Relaxed surfaces of YCa2C6 (C2/m)

Miller indices refer to the conventional cell with roughly a = 7.3 Å, b = 3.8 Å, c = 9.8 Å, beta = 98.7°. A slab's termination, or an adsorbate's site, needn't be the most stable one. Unless it was free, the lattice is the bulk crystal's, which may come from another functional.

A (112) slab (24 C, 8 Ca and 4 Y atoms), relaxed in r2SCAN:
36
Lattice="4.1149 0 0 -2.0306 12.302 0 0 0 23.4634" pbc="T T F"
C 0.563 6.388 7.639
C 0.856 9.784 7.579
C -0.054 10.648 7.623
C 1.538 5.586 7.656
Ca -1.327 8.123 7.742
C 2.257 1.694 7.767
C 1.275 2.499 7.778
Ca -2 12.286 7.79
Y -0.64 4.047 7.94
C 3.642 0.469 10.447
Y 1.724 2.037 10.428
C -0.183 3.585 10.412
C 2.954 4.412 10.395
Ca 1.07 6.104 10.424
C -0.872 7.761 10.373
C 2.306 8.596 10.356
Ca 0.364 10.255 10.351
C -1.528 11.953 10.419
C 2.204 1.554 13.016
C 1.228 2.371 13.045
Ca 2.746 8.221 13.039
Y -2.023 12.288 13.035
Ca -0.664 4.07 13.112
C 1.51 5.728 13.108
C 0.572 6.564 13.091
C 0.861 9.913 13.068
C -0.117 10.74 13.051
Y 0.341 10.277 15.523
C 3.589 0.329 15.696
Ca 1.7 2.039 15.673
Ca 1.028 6.202 15.722
C -1.574 11.826 15.686
C -0.246 3.676 15.84
C -0.863 7.937 15.824
C 2.277 8.739 15.808
C 2.96 4.541 15.885
